Relaxed structures from a DFT study of an O vacancy near the interface of SiO2 on the polar faces of Al0.25Ga0.75N

They can include metastable forms and reference structures, such as a clean host or a free molecule. Learned potentials proposed many of the starting structures, and made any amorphous part.

A reaction's end (Al20Ga59H7N75O72Si33, charge +1), relaxed in r2SCAN:
266
Lattice="11.4786 0 0 -0.4415 11.4701 0 0.8757 -0.6175 24.9292" pbc="T T T"
N 8.494 7.168 0.494
N 2.298 8.832 0.452
N 4.626 11.057 0.589
N 9.404 4.148 0.694
N 3.294 5.711 0.729
N 0.16 6.439 0.714
N 5.421 7.926 0.691
N 6.241 4.887 0.755
N 7.786 10.319 0.849
N 1.88 0.409 0.871
N 10.374 1.125 0.937
N 7.227 1.897 0.875
N 1.034 3.388 0.857
N 10.755 9.558 0.852
N 4.134 2.69 0.958
Ga 10.292 7.707 1.234
Ga 4.094 9.295 1.215
Ga 3.746 0.841 1.307
Ga 11.154 4.693 1.344
Ga 8.031 5.399 1.256
Ga 1.921 7.027 1.27
Ga 7.22 8.509 1.306
Al 1.053 10.06 1.284
Ga 6.794 0.077 1.351
Ga 9.015 2.385 1.411
Ga 2.787 3.968 1.43
Al 5.02 6.168 1.379
Al 9.486 10.849 1.442
Al 0.594 1.649 1.462
Ga 5.911 3.163 1.504
N 10.277 7.72 3.22
N 4.109 9.224 3.225
N 1.104 9.982 3.207
N 6.779 0.086 3.309
N 3.729 0.852 3.289
N 0.629 1.641 3.33
N 11.172 4.687 3.296
N 8.039 5.446 3.251
N 5.01 6.216 3.284
N 1.975 7.012 3.263
N 7.163 8.483 3.262
N 9.448 10.793 3.32
N 8.978 2.402 3.361
N 5.913 3.202 3.421
N 2.81 3.994 3.368
Ga 1.953 0.326 3.877
Ga 10.328 1.121 3.935
Ga 4.124 2.65 3.944
Ga 1.034 3.433 3.949
Ga 9.394 4.207 3.928
Al 6.323 4.974 3.921
Al 3.265 5.747 3.906
Ga 0.168 6.481 3.872
Ga 8.518 7.22 3.891
Al 5.427 7.987 3.863
Al 2.386 8.759 3.881
Ga 10.786 9.5 3.864
Ga 7.665 10.271 3.917
Ga 4.576 11.018 3.914
Ga 7.214 1.87 3.97
N 1.943 0.341 5.831
N 6.33 4.974 5.823
N 3.238 5.757 5.815
N 5.42 8.028 5.782
N 2.41 8.74 5.816
N 10.78 9.514 5.821
N 10.324 1.113 5.881
N 7.199 1.839 5.917
N 4.119 2.648 5.891
N 0.999 3.443 5.888
N 9.446 4.212 5.887
N 0.191 6.452 5.856
N 8.528 7.245 5.853
N 7.629 10.309 5.886
N 4.604 11.009 5.89
Ga 2.788 3.96 6.449
Al 1.933 6.984 6.417
Al 4.147 9.256 6.449
Al 6.768 0.086 6.481
Ga 3.706 0.839 6.476
Ga 0.624 1.621 6.472
Ga 8.987 2.398 6.461
Ga 5.9 3.188 6.481
Al 11.19 4.699 6.45
Ga 8.084 5.465 6.514
Ga 5.015 6.249 6.497
Ga 10.309 7.742 6.453
Ga 7.18 8.504 6.491
Ga 1.064 10.031 6.451
Ga 9.437 10.78 6.451
N 11.192 4.672 8.344
N 1.938 6.962 8.326
N 6.763 0.109 8.388
N 3.68 0.884 8.442
N 0.656 1.576 8.434
N 8.985 2.384 8.404
N 5.87 3.228 8.448
N 2.819 3.92 8.391
N 10.282 7.772 8.409
N 4.188 9.234 8.372
N 1.077 10.095 8.427
N 9.447 10.771 8.407
N 8.043 5.446 8.481
N 5.067 6.247 8.501
N 7.14 8.48 8.467
Al 4.121 2.675 8.939
Ga 0.129 6.471 8.934
Ga 2.391 8.76 8.912
Ga 10.325 1.102 8.969
Ga 7.198 1.909 9.005
Ga 1.045 3.398 9.026
Ga 9.428 4.18 9.004
Ga 3.282 5.686 9.026
Ga 7.657 10.279 8.991
Ga 4.564 11.041 9.03
Al 1.969 0.366 9.051
Al 6.323 4.953 9.13
Ga 8.522 7.245 9.103
Al 5.428 8.007 9.148
Ga 10.796 9.53 9.065
N 4.091 2.727 10.778
N 10.304 1.123 10.926
N 9.45 4.105 10.944
N 0.162 6.499 10.864
N 2.373 8.687 10.852
N 7.689 10.29 10.918
N 1.996 0.391 11.011
N 7.256 1.918 10.989
N 1.003 3.317 10.976
N 3.211 5.721 11.019
N 4.544 11.024 11.038
N 6.32 4.931 11.097
N 8.543 7.247 11.055
N 10.844 9.575 11.08
Al 1.888 6.956 11.183
N 5.349 8.078 11.151
Al 9.013 2.373 11.407
Ga 6.794 0.106 11.532
Ga 3.813 1.006 11.526
Ga 11.228 4.69 11.508
Ga 9.435 10.8 11.481
Al 0.584 1.56 11.554
Ga 5.81 3.094 11.586
Ga 1.2 10.045 11.583
Ga 2.761 3.897 11.654
Ga 8.152 5.418 11.657
Ga 10.341 7.736 11.749
Ga 7.216 8.538 11.687
Al 3.949 9.332 11.66
Ga 4.976 6.216 11.805
O 5.057 1.964 13.031
O 2.65 9.772 13.101
O 11.74 1.052 13.203
H 2.793 3.775 13.172
O 11.393 5.149 13.25
O 7.074 0.069 13.302
H 9.392 2.007 13.326
H 10.521 7.85 13.268
O 8.686 5.204 13.366
O 7.503 8.961 13.451
O 4.995 6.018 13.629
O 9.127 11.035 13.795
Si 10.374 1 14.028
Si 7.505 10.439 14.067
Si 10.082 5.209 14.169
Si 5.187 2.274 14.643
O 3.283 7.708 14.561
O 6.384 3.402 14.742
Si 3.002 9.288 14.668
Si 4.134 6.368 14.95
O 4.398 10.062 14.866
O 3.719 2.735 15.139
O 10.119 3.872 15.082
O 2.982 5.25 15.237
O 10.115 6.475 15.197
O 10.631 1.429 15.546
O 5.589 1.022 15.568
O 6.897 10.489 15.571
O 1.137 3.258 15.666
Si 2.678 3.769 15.82
O 1.908 9.542 15.826
O 7.743 5.591 15.866
Si 5.345 10.92 15.863
Si 11.063 2.963 16.007
Si 7.096 4.086 16.046
O 5.026 6.615 16.32
Si 8.945 6.651 16.288
O 8.665 8.257 16.484
O 10.941 9.652 16.63
O 8.111 3.021 16.72
O 5.885 4.291 17.104
Si 0.983 9.386 17.172
Si 9.492 9.383 17.333
O 4.83 10.551 17.337
O 2.944 3.791 17.389
O 10.591 3.133 17.549
Si 5.559 5.785 17.649
O 8.632 10.739 17.589
O 9.444 6.164 17.747
O 1.076 7.924 17.907
Si 9.037 2.983 18.064
O 1.444 10.53 18.243
O 6.895 6.288 18.47
O 4.36 5.649 18.709
O 8.889 1.584 18.828
Si 3.112 4.61 18.753
O 9.881 8.903 18.833
Si 5.359 -0.465 18.895
Si 8.475 0.032 18.917
Si 8.397 5.781 18.929
O 1.806 5.534 18.989
O 6.898 -0.078 19.096
O 4.486 0.889 19.112
O 8.529 4.164 19.062
Si 1.37 7.064 19.284
Si 1.687 -0.375 19.77
O 3.399 3.431 19.804
O 4.452 9.723 19.79
O 2.097 1.178 19.963
O 2.594 7.814 20.021
Si 3.584 1.851 20.08
Si 9.946 9.837 20.174
O 8.65 10.783 20.232
O 11.188 10.86 20.177
O 8.879 6.497 20.286
O 11.554 6.897 20.263
Si 3.27 9.105 20.724
O 2.151 10.271 20.821
Si 10.166 7.124 21.056
O 10.014 8.718 21.317
O 4.34 1.888 21.502
O 5.797 -0.26 22.075
O 3.647 8.657 22.244
Si 5.253 1.153 22.592
O 10.095 6.452 22.558
O 5.35 4.173 23.242
O 1.556 7.307 23.245
O 6.152 8.631 23.161
O 11.481 4.274 23.29
O 6.452 1.927 23.371
O 10.202 1.908 23.389
O 8.784 4.1 23.391
O 2.755 4.693 23.351
O 7.398 6.245 23.401
O 1.554 0.876 23.502
O 4.68 6.601 23.544
Ga 6.025 10.371 23.52
O 8.212 -0.569 23.569
O 8.738 8.32 23.579
Si 2.701 8.374 23.553
O 10.347 10.34 23.622
O 4.139 0.641 23.736
Ga 7.022 3.708 23.73
Ga 1.194 5.567 23.685
Si 8.956 6.732 23.681
O 2.006 9.857 23.678
Si 10.213 3.454 23.802
Si 6.151 7.23 23.841
Ga 11.288 0.585 23.882
Si 4.206 5.067 23.853
Si 2.723 -0.061 24.037
Si 8.873 9.85 24.002
H 8.067 1.253 24.778
H 1.938 2.759 24.76
H 11.575 9.036 24.76
H 5.104 2.118 24.873

A reaction's end (Al20Ga59H7N75O72Si33, charge +1), relaxed in r2SCAN:
266
Lattice="11.4786 0 0 -0.4415 11.4701 0 0.8757 -0.6175 24.9292" pbc="T T T"
N 8.494 7.166 0.502
N 2.3 8.831 0.45
N 4.625 11.058 0.588
N 9.406 4.148 0.691
N 3.296 5.709 0.729
N 0.162 6.439 0.713
N 5.423 7.926 0.694
N 6.243 4.886 0.753
N 7.787 10.321 0.85
N 1.882 0.408 0.866
N 10.376 1.125 0.934
N 7.228 1.897 0.872
N 1.036 3.387 0.855
N 10.756 9.557 0.85
N 4.136 2.689 0.958
Ga 10.295 7.705 1.239
Ga 4.095 9.295 1.218
Ga 3.746 0.841 1.312
Ga 11.157 4.692 1.346
Ga 8.033 5.396 1.262
Ga 1.923 7.026 1.272
Ga 7.221 8.511 1.312
Al 1.055 10.059 1.284
Ga 6.794 0.079 1.354
Ga 9.017 2.384 1.411
Ga 2.788 3.966 1.433
Al 5.022 6.167 1.382
Al 9.488 10.849 1.443
Al 0.596 1.648 1.461
Ga 5.913 3.162 1.505
N 10.28 7.717 3.222
N 4.112 9.223 3.226
N 1.107 9.98 3.205
N 6.781 0.085 3.308
N 3.731 0.85 3.29
N 0.631 1.64 3.328
N 11.175 4.685 3.295
N 8.041 5.443 3.253
N 5.013 6.213 3.285
N 1.978 7.009 3.264
N 7.166 8.481 3.265
N 9.45 10.791 3.318
N 8.981 2.4 3.358
N 5.916 3.2 3.42
N 2.813 3.992 3.37
Ga 1.955 0.324 3.878
Ga 10.33 1.12 3.935
Ga 4.129 2.648 3.947
Ga 9.398 4.204 3.931
Al 6.326 4.971 3.926
Al 3.268 5.744 3.909
Ga 0.17 6.477 3.877
Ga 8.521 7.217 3.896
Al 5.429 7.985 3.865
Al 2.388 8.757 3.883
Ga 10.788 9.498 3.864
Ga 7.667 10.271 3.919
Ga 4.58 11.017 3.918
Ga 7.217 1.869 3.972
Ga 1.036 3.431 3.952
N 1.946 0.337 5.83
N 6.337 4.968 5.828
N 3.241 5.754 5.817
N 5.422 8.024 5.781
N 2.412 8.736 5.816
N 10.783 9.51 5.818
N 10.326 1.11 5.877
N 7.203 1.836 5.913
N 4.126 2.646 5.893
N 1.002 3.441 5.89
N 9.451 4.209 5.885
N 0.194 6.446 5.861
N 8.531 7.239 5.857
N 7.632 10.308 5.884
N 4.609 11.006 5.891
Al 1.936 6.98 6.421
Al 4.15 9.253 6.447
Al 6.774 0.087 6.487
Ga 3.708 0.837 6.475
Ga 0.625 1.618 6.474
Ga 8.99 2.395 6.464
Ga 5.909 3.181 6.492
Ga 2.792 3.955 6.451
Al 11.19 4.692 6.46
Ga 8.092 5.455 6.523
Ga 5.02 6.244 6.497
Ga 10.313 7.74 6.454
Ga 7.182 8.503 6.488
Ga 1.065 10.028 6.452
Ga 9.441 10.777 6.451
N 1.94 6.957 8.332
N 6.773 0.112 8.394
N 3.682 0.882 8.438
N 0.658 1.573 8.429
N 8.991 2.381 8.395
N 2.826 3.914 8.393
N 11.189 4.662 8.357
N 10.289 7.768 8.409
N 4.19 9.229 8.368
N 1.077 10.09 8.426
N 9.451 10.764 8.399
N 5.883 3.218 8.457
N 8.054 5.431 8.492
N 5.074 6.242 8.5
N 7.141 8.477 8.459
Al 4.13 2.669 8.937
Ga 0.129 6.462 8.933
Ga 2.393 8.76 8.912
Al 1.969 0.363 9.043
Ga 10.319 1.099 8.979
Ga 7.228 1.909 9.043
Ga 1.051 3.389 9.026
Ga 9.431 4.15 9.045
Ga 3.29 5.679 9.023
Ga 7.665 10.276 8.992
Ga 4.57 11.04 9.02
Al 6.328 4.945 9.13
Ga 8.523 7.242 9.086
Al 5.431 8.004 9.143
Ga 10.793 9.531 9.069
N 4.102 2.721 10.779
N 10.317 1.105 10.903
N 0.167 6.489 10.869
N 2.375 8.687 10.853
N 7.694 10.284 10.915
N 2.002 0.382 10.998
N 7.291 1.917 11.022
N 1.016 3.311 10.98
N 9.456 4.08 10.993
N 3.219 5.717 11.018
N 8.541 7.247 11.031
N 4.542 11.021 11.019
N 6.324 4.927 11.101
N 5.351 8.075 11.145
N 10.842 9.562 11.091
Al 1.896 6.953 11.165
Ga 6.797 0.103 11.511
Ga 3.81 0.995 11.505
Al 0.584 1.542 11.543
Ga 11.241 4.677 11.501
Ga 9.434 10.801 11.518
Al 9.063 2.332 11.636
Ga 5.828 3.077 11.583
Ga 2.774 3.891 11.649
Ga 8.159 5.419 11.617
Ga 1.197 10.046 11.582
Ga 10.333 7.735 11.717
Ga 7.218 8.537 11.677
Al 3.954 9.334 11.652
Ga 4.982 6.216 11.798
O 5.044 1.98 13.043
O 2.658 9.777 13.102
O 11.731 1.038 13.185
H 2.805 3.79 13.171
O 6.952 -0.017 13.291
O 11.438 5.167 13.266
H 10.477 7.769 13.253
O 8.708 5.374 13.361
O 7.517 8.931 13.449
O 5.003 6.037 13.63
O 9.076 11.066 13.677
Si 10.237 1.147 13.822
Si 7.487 10.426 14.027
Si 10.112 5.389 14.102
H 9.525 3.234 14.35
Si 5.168 2.283 14.646
O 3.287 7.724 14.575
Si 3.002 9.305 14.67
O 6.349 3.439 14.751
Si 4.143 6.389 14.945
O 4.391 10.08 14.89
O 10.024 3.863 14.952
O 3.696 2.736 15.162
O 2.989 5.269 15.235
O 10.187 6.432 15.32
O 10.55 1.473 15.421
O 5.6 1.045 15.579
O 1.085 3.331 15.589
O 6.917 10.5 15.551
Si 2.657 3.794 15.8
O 1.899 9.545 15.825
O 7.751 5.598 15.877
Si 5.368 10.936 15.855
Si 11.064 2.911 15.96
Si 7.056 4.111 16.057
O 5.034 6.624 16.323
Si 8.94 6.653 16.336
O 8.669 8.256 16.483
O 10.934 9.662 16.641
O 8.097 3.042 16.687
O 5.867 4.303 17.131
Si 0.979 9.392 17.172
Si 9.485 9.394 17.337
O 4.884 10.563 17.34
O 2.844 3.805 17.38
O 10.56 3.192 17.461
O 8.611 10.739 17.589
Si 5.531 5.801 17.665
O 9.419 6.177 17.796
O 1.062 7.928 17.91
Si 9.017 2.999 18.035
O 1.446 10.534 18.243
O 6.866 6.29 18.5
Si 3.067 4.612 18.748
O 4.311 5.658 18.693
O 8.925 1.593 18.783
O 9.858 8.909 18.838
Si 5.372 -0.454 18.897
Si 8.477 0.048 18.915
O 8.507 4.158 19.05
O 1.771 5.539 19.015
Si 8.366 5.782 18.965
O 6.901 -0.025 19.123
O 4.473 0.885 19.098
Si 1.354 7.079 19.294
Si 1.693 -0.376 19.772
O 3.392 3.427 19.779
O 4.466 9.725 19.783
O 2.089 1.181 19.96
O 2.589 7.829 20.013
Si 3.579 1.849 20.073
Si 9.939 9.842 20.179
O 8.661 10.815 20.23
O 11.199 10.841 20.184
O 8.859 6.479 20.323
O 11.535 6.924 20.271
Si 3.283 9.111 20.722
O 2.173 10.285 20.819
Si 10.151 7.13 21.075
O 9.976 8.723 21.321
O 4.348 1.892 21.487
O 5.791 -0.262 22.076
O 3.655 8.65 22.237
Si 5.253 1.156 22.588
O 10.1 6.459 22.574
O 5.353 4.175 23.239
O 1.563 7.306 23.239
O 6.151 8.631 23.161
O 11.482 4.277 23.285
O 2.758 4.693 23.349
O 6.455 1.929 23.361
O 10.207 1.909 23.383
O 8.786 4.1 23.386
O 7.398 6.245 23.404
O 1.552 0.87 23.494
O 4.681 6.601 23.546
Ga 6.023 10.371 23.523
O 8.211 -0.57 23.564
O 8.733 8.319 23.588
Si 2.709 8.372 23.551
O 10.344 10.339 23.616
O 4.134 0.655 23.729
Ga 7.024 3.709 23.733
Ga 1.197 5.567 23.687
Si 8.954 6.732 23.695
O 2.019 9.857 23.668
Si 10.215 3.454 23.801
Si 6.151 7.231 23.844
Ga 11.287 0.583 23.883
Si 4.208 5.066 23.855
Si 2.724 -0.06 24.033
Si 8.871 9.85 24.005
H 8.068 1.252 24.775
H 1.941 2.761 24.759
H 11.575 9.032 24.758
H 5.101 2.115 24.873

A reaction's end (Al20Ga59H7N75O72Si33, charge +1), relaxed in HSE06:
266
Lattice="11.4786 0 0 -0.4415 11.4701 0 0.8757 -0.6175 24.9292" pbc="T T T"
N 8.498 7.176 0.498
N 2.305 8.835 0.462
N 4.629 11.062 0.604
N 9.407 4.155 0.703
N 3.299 5.714 0.736
N 0.166 6.442 0.725
N 5.425 7.932 0.703
N 6.243 4.89 0.762
N 1.887 0.412 0.885
N 10.375 1.132 0.949
N 7.229 1.903 0.888
N 1.038 3.391 0.869
N 10.76 9.562 0.862
N 7.789 10.32 0.865
N 4.139 2.692 0.968
Ga 10.298 7.711 1.239
Ga 4.098 9.299 1.223
Ga 3.751 0.845 1.321
Ga 8.033 5.406 1.256
Ga 1.927 7.032 1.275
Ga 7.224 8.51 1.313
Al 1.058 10.062 1.289
Ga 6.797 0.083 1.361
Ga 9.017 2.392 1.419
Ga 2.792 3.971 1.435
Ga 11.159 4.696 1.351
Al 5.023 6.172 1.384
Al 9.492 10.854 1.448
Al 0.597 1.652 1.47
Ga 5.913 3.169 1.513
N 10.279 7.722 3.224
N 4.112 9.228 3.23
N 1.107 9.983 3.212
N 6.78 0.089 3.317
N 3.732 0.855 3.299
N 0.631 1.644 3.336
N 11.174 4.691 3.301
N 8.041 5.45 3.252
N 5.012 6.22 3.288
N 1.977 7.015 3.267
N 7.165 8.485 3.266
N 9.45 10.796 3.325
N 8.98 2.406 3.368
N 5.915 3.206 3.428
N 2.813 3.998 3.373
Ga 1.956 0.328 3.877
Ga 10.329 1.125 3.934
Ga 4.127 2.655 3.947
Ga 1.036 3.437 3.949
Ga 9.396 4.211 3.93
Al 6.325 4.978 3.921
Al 3.267 5.751 3.909
Ga 0.17 6.484 3.874
Ga 8.518 7.223 3.893
Al 5.428 7.99 3.864
Al 2.39 8.76 3.884
Ga 10.788 9.501 3.863
Ga 7.666 10.274 3.917
Ga 4.579 11.02 3.918
Ga 7.216 1.874 3.974
N 1.944 0.343 5.83
N 6.331 4.977 5.822
N 3.239 5.759 5.816
N 5.421 8.029 5.781
N 2.41 8.742 5.817
N 10.78 9.515 5.819
N 10.324 1.115 5.88
N 7.199 1.842 5.919
N 4.119 2.65 5.892
N 1 3.444 5.886
N 9.445 4.215 5.887
N 0.191 6.455 5.856
N 8.528 7.248 5.852
N 7.63 10.311 5.885
N 4.604 11.011 5.89
Ga 2.788 3.962 6.445
Al 11.191 4.701 6.445
Al 1.934 6.985 6.415
Al 4.15 9.257 6.444
Ga 1.063 10.034 6.446
Ga 9.438 10.781 6.446
Al 6.769 0.087 6.477
Ga 3.706 0.841 6.473
Ga 0.625 1.623 6.467
Ga 8.988 2.399 6.459
Ga 5.9 3.192 6.477
Ga 8.083 5.468 6.51
Ga 5.016 6.252 6.491
Ga 10.308 7.745 6.45
Ga 7.179 8.507 6.488
N 11.191 4.672 8.337
N 1.938 6.963 8.325
N 6.763 0.109 8.383
N 3.679 0.884 8.437
N 0.655 1.578 8.427
N 8.985 2.385 8.402
N 5.869 3.231 8.441
N 2.818 3.921 8.385
N 10.28 7.773 8.405
N 4.188 9.235 8.364
N 1.075 10.096 8.42
N 9.447 10.771 8.4
N 8.041 5.447 8.474
N 5.068 6.249 8.491
N 7.14 8.482 8.461
Al 4.119 2.677 8.928
Ga 0.127 6.471 8.921
Ga 2.392 8.764 8.899
Al 1.966 0.367 9.04
Ga 10.325 1.099 8.958
Ga 7.195 1.911 8.992
Ga 1.045 3.398 9.016
Ga 9.427 4.183 8.991
Ga 3.286 5.685 9.015
Ga 7.657 10.28 8.982
Ga 4.564 11.04 9.019
Al 6.322 4.956 9.125
Ga 8.519 7.245 9.097
Al 5.428 8.007 9.14
Ga 10.793 9.531 9.059
N 4.09 2.725 10.767
N 2.37 8.691 10.837
N 10.301 1.122 10.913
N 9.449 4.109 10.93
N 0.162 6.498 10.85
N 7.69 10.293 10.907
N 1.995 0.388 11
N 7.253 1.919 10.973
N 0.999 3.319 10.964
N 3.211 5.724 11.003
N 8.539 7.245 11.047
N 4.54 11.024 11.024
N 6.316 4.932 11.092
Al 1.888 6.957 11.147
N 5.348 8.079 11.139
N 10.841 9.579 11.072
Al 9.011 2.375 11.366
Ga 6.792 0.106 11.514
Ga 3.808 1.003 11.496
Al 0.581 1.56 11.534
Ga 11.225 4.691 11.498
Ga 9.432 10.802 11.482
Ga 5.808 3.094 11.573
Ga 2.759 3.9 11.636
Ga 8.149 5.416 11.65
Al 3.945 9.329 11.646
Ga 1.196 10.043 11.564
Ga 10.341 7.736 11.734
Ga 7.214 8.541 11.671
Ga 4.971 6.22 11.796
O 5.06 1.986 13.022
O 2.665 9.737 13.095
O 11.738 1.047 13.178
H 2.796 3.78 13.158
O 11.373 5.156 13.236
O 7.057 0.065 13.283
H 9.398 2.024 13.313
H 10.523 7.844 13.258
O 8.679 5.184 13.357
O 7.503 8.972 13.432
O 4.976 6.046 13.621
O 9.116 11.051 13.75
Si 10.372 1.011 13.999
Si 7.496 10.446 14.043
Si 10.07 5.204 14.163
Si 5.182 2.273 14.635
O 3.273 7.701 14.616
Si 2.996 9.278 14.674
O 6.372 3.401 14.761
O 4.382 10.059 14.888
Si 4.13 6.359 14.957
O 3.711 2.723 15.13
O 10.133 3.873 15.081
O 2.984 5.232 15.223
O 10.091 6.472 15.188
O 10.635 1.426 15.517
O 6.895 10.496 15.547
O 5.581 1.016 15.55
O 1.141 3.245 15.674
Si 2.679 3.758 15.816
O 1.882 9.546 15.811
O 7.734 5.577 15.872
Si 5.345 10.921 15.858
Si 11.065 2.951 15.999
Si 7.094 4.072 16.061
O 5.028 6.576 16.327
Si 8.933 6.637 16.289
O 8.655 8.24 16.496
O 10.924 9.638 16.634
O 8.12 3.013 16.718
O 5.899 4.268 17.132
Si 0.969 9.383 17.163
Si 9.478 9.369 17.34
O 4.862 10.564 17.343
O 2.955 3.794 17.381
O 10.593 3.104 17.541
O 8.609 10.716 17.6
Si 5.564 5.761 17.661
O 9.438 6.145 17.741
O 1.078 7.928 17.91
Si 9.043 2.966 18.061
O 1.428 10.533 18.227
O 6.899 6.268 18.48
O 4.366 5.63 18.721
O 8.887 1.569 18.822
Si 3.111 4.602 18.751
O 9.874 8.897 18.837
Si 5.366 -0.467 18.903
Si 8.471 0.021 18.927
Si 8.402 5.762 18.928
O 1.807 5.53 18.978
O 6.899 -0.082 19.132
O 4.489 0.883 19.116
O 8.543 4.147 19.061
Si 1.373 7.058 19.279
Si 1.682 -0.386 19.756
O 3.382 3.416 19.797
O 4.448 9.72 19.79
O 2.102 1.159 19.965
O 2.605 7.796 20.013
Si 3.582 1.842 20.08
Si 9.947 9.83 20.171
O 8.656 10.78 20.237
O 11.187 10.852 20.169
O 8.892 6.48 20.279
O 11.561 6.894 20.265
Si 3.267 9.091 20.716
O 2.138 10.243 20.798
Si 10.169 7.119 21.051
O 10.016 8.711 21.311
O 4.339 1.887 21.5
O 5.801 -0.245 22.102
O 3.639 8.652 22.239
Si 5.247 1.165 22.602
O 10.085 6.46 22.558
O 5.366 4.212 23.238
O 6.148 8.64 23.184
O 11.48 4.291 23.306
O 1.566 7.311 23.269
O 6.432 1.95 23.384
O 10.215 1.922 23.401
O 8.787 4.107 23.409
O 2.767 4.701 23.364
O 7.399 6.259 23.413
O 1.556 0.873 23.531
Ga 6.031 10.38 23.535
O 8.216 -0.562 23.599
O 4.677 6.621 23.567
O 8.736 8.33 23.59
Si 2.712 8.375 23.562
O 4.135 0.656 23.746
Ga 7.023 3.721 23.735
Ga 1.206 5.57 23.696
Si 8.956 6.744 23.686
O 2.028 9.861 23.693
O 10.346 10.345 23.652
Si 10.217 3.465 23.814
Ga 11.288 0.591 23.894
Si 4.215 5.082 23.861
Si 6.153 7.239 23.855
Si 8.874 9.854 24.025
Si 2.729 -0.057 24.055
H 8.068 1.256 24.794
H 1.941 2.753 24.774
H 11.58 9.046 24.772
H 5.112 2.11 24.885
